Relaxed structures: Fm-3m Cu(100) on I-4 ZnGa2Se4(100)

10 cells of Cu(100) on 1 of ZnGa2Se4(100), with [01-3] along [010]; the film is strained by −2.0% and −3.6% in the plane and +3.5% along its normal. The learned potential PET-MAD placed the film on the substrate, for up to three pairs of terminations. DFT then relaxed up to 6 Å on each side of the interface, with the rest of the substrate held and the rest of the film rigid, and the same atoms of each slab alone.

The interface (Cu70Ga14Se28Zn7), relaxed in r2SCAN+rVV10:
119
Lattice="5.5327 0 0 0 10.8763 0 0 0 44.8" pbc="T T F"
Se 1.448 1.269 6.598
Se 4.108 4.161 6.699
Ga 2.735 2.649 7.946
Zn 0.331 0.429 8.435
Ga 5.198 5.013 8.526
Se 4.11 6.917 9.465
Se 1.465 9.426 9.511
Se 4.124 1.496 9.666
Se 1.405 3.945 9.656
Zn 2.758 5.484 10.978
Ga 0.014 8.172 10.979
Ga 2.786 10.86 10.962
Se 1.337 1.426 12.277
Se 4.229 4.01 12.305
Se 1.437 6.887 12.45
Se 4.061 9.427 12.416
Zn 0 0 13.745
Ga 2.766 2.719 13.745
Ga 0 5.438 13.745
Se 4.096 6.887 15.04
Se 1.472 9.427 15.074
Se 4.204 1.449 15.216
Se 1.295 3.989 15.182
Ga 2.766 0 16.511
Zn 2.766 5.438 16.511
Ga 0 8.157 16.511
Se 1.329 1.449 17.806
Se 4.238 3.989 17.84
Se 4.061 9.427 17.948
Se 1.437 6.887 17.983
Zn 0 0 19.277
Ga 2.766 2.719 19.277
Ga 0 5.438 19.277
Se 4.096 6.935 20.51
Se 1.485 9.369 20.525
Se 1.322 4.011 20.716
Se 4.17 1.421 20.761
Zn 2.739 5.563 22.021
Ga 0.015 8.155 22.005
Ga 2.766 10.755 22.01
Se 1.134 1.223 23.213
Se 4.431 4.194 23.2
Se 4.146 9.4 23.502
Se 1.365 6.939 23.553
Ga 2.782 2.729 24.056
Ga 5.141 5.818 25.061
Zn 0.334 10.54 25.151
Se 3.582 1.079 25.66
Se 1.873 4.321 25.653
Cu 1.752 0.384 27.207
Cu 3.828 4.939 27.195
Cu 4.949 7.06 27.192
Cu 0.632 9.144 27.22
Cu 1.609 6.039 27.349
Cu 2.786 8.105 27.302
Cu 3.999 10.153 27.291
Cu 5.117 1.536 27.359
Cu 2.787 2.674 27.35
Cu 0.463 3.747 27.404
Cu 3.37 1.002 29.148
Cu 4.427 3.222 29.149
Cu 5.49 5.411 29.137
Cu 3.312 6.484 29.141
Cu 1.11 7.572 29.127
Cu 4.464 8.62 29.113
Cu 2.28 9.714 29.134
Cu 0.085 10.781 29.136
Cu 1.149 2.084 29.154
Cu 2.217 4.31 29.158
Cu 1.702 0.465 30.999
Cu 5.012 1.565 30.989
Cu 2.789 2.655 30.981
Cu 0.566 3.75 30.987
Cu 3.88 4.847 31.002
Cu 1.659 5.928 30.982
Cu 4.987 7.02 30.988
Cu 2.788 8.095 31.001
Cu 0.592 9.174 30.98
Cu 3.925 10.26 30.976
Cu 3.343 1.026 32.832
Cu 1.13 2.113 32.832
Cu 4.449 3.201 32.832
Cu 2.236 4.288 32.832
Cu 0.023 5.376 32.832
Cu 3.343 6.464 32.832
Cu 1.13 7.551 32.832
Cu 4.449 8.639 32.832
Cu 2.236 9.727 32.832
Cu 0.023 10.814 32.832
Cu 1.684 0.482 34.652
Cu 5.003 1.57 34.652
Cu 2.79 2.658 34.652
Cu 0.577 3.745 34.652
Cu 3.897 4.833 34.652
Cu 1.684 5.92 34.652
Cu 5.003 7.008 34.652
Cu 2.79 8.096 34.652
Cu 0.577 9.183 34.652
Cu 3.897 10.271 34.652
Cu 3.341 1.024 36.485
Cu 1.128 2.111 36.485
Cu 4.448 3.199 36.485
Cu 2.235 4.287 36.485
Cu 0.021 5.374 36.485
Cu 3.341 6.462 36.485
Cu 1.128 7.55 36.485
Cu 4.448 8.637 36.485
Cu 2.235 9.725 36.485
Cu 0.021 10.812 36.485
Cu 1.682 0.479 38.27
Cu 5.002 1.567 38.27
Cu 2.789 2.654 38.27
Cu 0.576 3.742 38.27
Cu 3.895 4.83 38.27
Cu 1.682 5.917 38.27
Cu 5.002 7.005 38.27
Cu 2.789 8.093 38.27
Cu 0.576 9.18 38.27
Cu 3.895 10.268 38.27

The strained slab of Fm-3m Cu(100) alone (Cu70), relaxed in r2SCAN+rVV10:
70
Lattice="5.5327 0 0 0 10.8763 0 0 0 24" pbc="T T F"
Cu 1.682 0.479 6.512
Cu 4.999 1.563 6.511
Cu 2.788 2.655 6.511
Cu 0.572 3.74 6.511
Cu 3.893 4.832 6.511
Cu 1.677 5.916 6.512
Cu 4.999 7.007 6.513
Cu 2.785 8.09 6.513
Cu 0.575 9.181 6.513
Cu 3.893 10.264 6.512
Cu 3.34 1.022 8.312
Cu 1.127 2.11 8.312
Cu 4.446 3.198 8.312
Cu 2.232 4.285 8.312
Cu 0.019 5.373 8.313
Cu 3.339 6.461 8.314
Cu 1.126 7.549 8.314
Cu 4.446 8.636 8.315
Cu 2.233 9.724 8.314
Cu 0.02 10.811 8.313
Cu 1.68 0.479 10.159
Cu 5 1.567 10.159
Cu 2.786 2.654 10.159
Cu 0.574 3.742 10.159
Cu 3.893 4.829 10.159
Cu 1.68 5.917 10.159
Cu 4.999 7.004 10.16
Cu 2.787 8.092 10.16
Cu 0.573 9.18 10.16
Cu 3.893 10.268 10.159
Cu 3.34 1.023 12.003
Cu 1.127 2.111 12.003
Cu 4.447 3.198 12.003
Cu 2.234 4.286 12.003
Cu 0.021 5.373 12.003
Cu 3.34 6.461 12.003
Cu 1.127 7.549 12.003
Cu 4.447 8.636 12.003
Cu 2.234 9.724 12.003
Cu 0.021 10.812 12.003
Cu 1.681 0.48 13.822
Cu 5 1.567 13.822
Cu 2.787 2.655 13.822
Cu 0.574 3.743 13.822
Cu 3.894 4.83 13.822
Cu 1.681 5.918 13.822
Cu 5 7.005 13.822
Cu 2.787 8.093 13.822
Cu 0.574 9.181 13.822
Cu 3.894 10.268 13.822
Cu 3.338 1.021 15.655
Cu 1.125 2.109 15.655
Cu 4.445 3.196 15.655
Cu 2.232 4.284 15.655
Cu 0.019 5.372 15.655
Cu 3.338 6.459 15.655
Cu 1.125 7.547 15.655
Cu 4.445 8.635 15.655
Cu 2.232 9.722 15.655
Cu 0.019 10.81 15.655
Cu 1.679 0.477 17.44
Cu 4.999 1.564 17.44
Cu 2.786 2.652 17.44
Cu 0.573 3.74 17.44
Cu 3.892 4.827 17.44
Cu 1.679 5.915 17.44
Cu 4.999 7.002 17.44
Cu 2.786 8.09 17.44
Cu 0.573 9.178 17.44
Cu 3.892 10.265 17.44
